Relaxed structures from a DFT study of gaseous (SiCl3)2O; name: hexachlorodisiloxane

They can include metastable forms and fragments. An ion may have rearranged or come apart. Learned potentials proposed many of the starting structures.

The neutral form of the molecule with SMILES Cl[Si](Cl)(Cl)O[Si](Cl)(Cl)Cl (6 Cl, 1 O and 2 Si atoms, singlet), relaxed in ωB97X-D3(BJ):
9
pbc="F F F"
Cl -1.834 -1.497 -1.562
Si -1.426 0.171 -0.505
Cl -2.279 1.766 -1.389
Cl -2.131 -0.038 1.376
O 0.174 0.408 -0.462
Si 1.473 -0.06 0.38
Cl 1.284 -2.005 0.89
Cl 3.101 0.195 -0.778
Cl 1.639 1.059 2.05

The cation of the molecule with SMILES Cl[Si](Cl)(Cl)O[Si](Cl)(Cl)Cl (6 Cl, 1 O and 2 Si atoms, charge +1, doublet), relaxed in ωB97X-D3(BJ):
9
pbc="F F F"
Cl -1.628 -1.263 -2.066
Si -1.331 0.151 -0.713
Cl -2.551 1.7 -0.816
Cl -1.711 -0.728 1.212
O 0.226 0.559 -0.572
Si 1.459 0.155 0.389
Cl 0.686 -1.608 1.349
Cl 3.061 -0.461 -0.59
Cl 1.789 1.495 1.807

The anion of the molecule with SMILES Cl[Si](Cl)(Cl)O[Si](Cl)(Cl)Cl (6 Cl, 1 O and 2 Si atoms, charge -1, doublet), relaxed in ωB97X-D3(BJ):
9
pbc="F F F"
Cl -1.936 -1.577 -1.415
Si -1.286 0.11 -0.476
Cl -2.083 1.677 -1.529
Cl -2.125 0.175 1.372
O 0.288 0.261 -0.486
Si 1.681 -0.287 0.287
Cl 0.712 -2.164 1.097
Cl 3.047 0.978 -0.929
Cl 1.703 0.827 2.077

The neutral form of the molecule with SMILES Cl[Si](Cl)O[Si](Cl)(Cl)Cl (5 Cl, 1 O and 2 Si atoms, doublet), relaxed in ωB97X-D3(BJ):
8
pbc="F F F"
Cl 2.382 0.064 1.25
Si 1.714 0.521 -0.627
Cl 2.225 -0.979 -1.914
O 0.087 0.648 -0.592
Si -1.202 0.103 0.223
Cl -1.365 1.08 1.982
Cl -2.847 0.439 -0.891
Cl -0.994 -1.876 0.569

The cation of the molecule with SMILES Cl[Si](Cl)O[Si](Cl)(Cl)Cl (5 Cl, 1 O and 2 Si atoms, charge +1, singlet), relaxed in ωB97X-D3(BJ):
8
pbc="F F F"
Cl 2.665 -0.13 1.131
Si 1.287 -0.226 -0.269
Cl 1.873 -0.863 -2.036
O 0.207 0.995 -0.283
Si -1.243 0.435 0.21
Cl -1.835 1.045 1.984
Cl -2.627 0.312 -1.181
Cl -0.326 -1.568 0.444

The anion of the molecule with SMILES Cl[Si](Cl)O[Si](Cl)(Cl)Cl (5 Cl, 1 O and 2 Si atoms, charge -1, singlet), relaxed in ωB97X-D3(BJ):
8
pbc="F F F"
Cl 2.458 -0.19 0.745
Si 1.683 0.62 -1.155
Cl 1.454 -1.303 -2.193
O 0.032 0.753 -0.634
Si -0.99 0.199 0.432
Cl -0.799 1.099 2.258
Cl -2.899 0.632 -0.194
Cl -0.938 -1.81 0.741
